Relaxed surfaces of IrCo2Pt2 (R-3m)

Miller indices refer to the conventional cell with roughly a = 2.7 Å, c = 32.0 Å. A slab's termination, or an adsorbate's site, needn't be the most stable one. Unless it was free, the lattice is the bulk crystal's, which may come from another functional.

A (0001) slab (2 Co, 1 Ir and 2 Pt atoms), relaxed in RPBE:
5
Lattice="2.724 0 0 -1.362 2.359 0 0 0 22.7817" pbc="T T F"
Pt 0 0 7.165
Co 1.362 0.786 9.295
Ir 0 1.573 11.391
Co 0 0 13.487
Pt 1.362 0.786 15.617

A (0001) slab with O added as an adsorbate (14 Co, 7 Ir, 1 O and 14 Pt atoms, net moment 0.6 μB), relaxed in RPBE with the first 21 atoms held:
36
Lattice="-1.362 7.0771 0 -6.8099 2.359 0 0 0 22.7817" pbc="T T F"
Pt 0 0 5.915
Pt -4.086 2.359 5.915
Pt -1.362 2.359 5.915
Pt -5.448 4.718 5.915
Pt -2.724 4.718 5.915
Pt -6.81 7.077 5.915
Pt -4.086 7.077 5.915
Co -1.362 0.786 8.045
Co -5.448 3.145 8.045
Co -2.724 3.145 8.045
Co -6.81 5.504 8.045
Co -4.086 5.504 8.045
Co -1.362 5.504 8.045
Co -5.448 7.863 8.045
Ir -2.724 1.573 10.141
Ir -6.81 3.932 10.141
Ir -4.086 3.932 10.141
Ir -1.362 3.932 10.141
Ir -5.448 6.291 10.141
Ir -2.724 6.291 10.141
Ir -6.81 8.65 10.141
Co -4.055 2.387 12.243
Co -1.358 2.361 12.223
Co -5.487 4.731 12.243
Co -2.724 4.714 12.223
Co -6.813 7.08 12.223
Co -4.086 7.077 12.223
Co -8.163 9.396 12.243
Pt -1.358 0.763 14.349
Pt -5.448 3.145 14.341
Pt -4.108 5.513 14.349
Pt -5.43 7.878 14.349
Pt -2.738 3.129 14.403
Pt -6.788 5.501 14.403
Pt -1.369 5.525 14.403
O -1.362 3.932 15.807

A (0001) slab with O added as an adsorbate (14 Co, 7 Ir, 1 O and 14 Pt atoms, net moment 0.2 μB), relaxed in RPBE with the first 21 atoms held:
36
Lattice="-1.362 7.0771 0 -6.8099 2.359 0 0 0 22.7817" pbc="T T F"
Pt 0 0 5.915
Pt -4.086 2.359 5.915
Pt -1.362 2.359 5.915
Pt -5.448 4.718 5.915
Pt -2.724 4.718 5.915
Pt -6.81 7.077 5.915
Pt -4.086 7.077 5.915
Co -1.362 0.786 8.045
Co -5.448 3.145 8.045
Co -2.724 3.145 8.045
Co -6.81 5.504 8.045
Co -4.086 5.504 8.045
Co -1.362 5.504 8.045
Co -5.448 7.863 8.045
Ir -2.724 1.573 10.141
Ir -6.81 3.932 10.141
Ir -4.086 3.932 10.141
Ir -1.362 3.932 10.141
Ir -5.448 6.291 10.141
Ir -2.724 6.291 10.141
Ir -6.81 8.65 10.141
Co 0 0 12.206
Co -1.372 2.303 12.237
Co -4.13 2.396 12.237
Co -5.433 4.67 12.237
Co -2.67 4.738 12.237
Co -6.859 7.088 12.237
Co -4.052 7.114 12.237
Pt -2.724 3.145 14.337
Pt -6.815 5.519 14.334
Pt -4.096 5.493 14.334
Pt -5.433 7.86 14.334
Pt -1.39 0.79 14.434
Pt -5.431 3.168 14.434
Pt -1.351 5.478 14.434
O 0 0 15.829
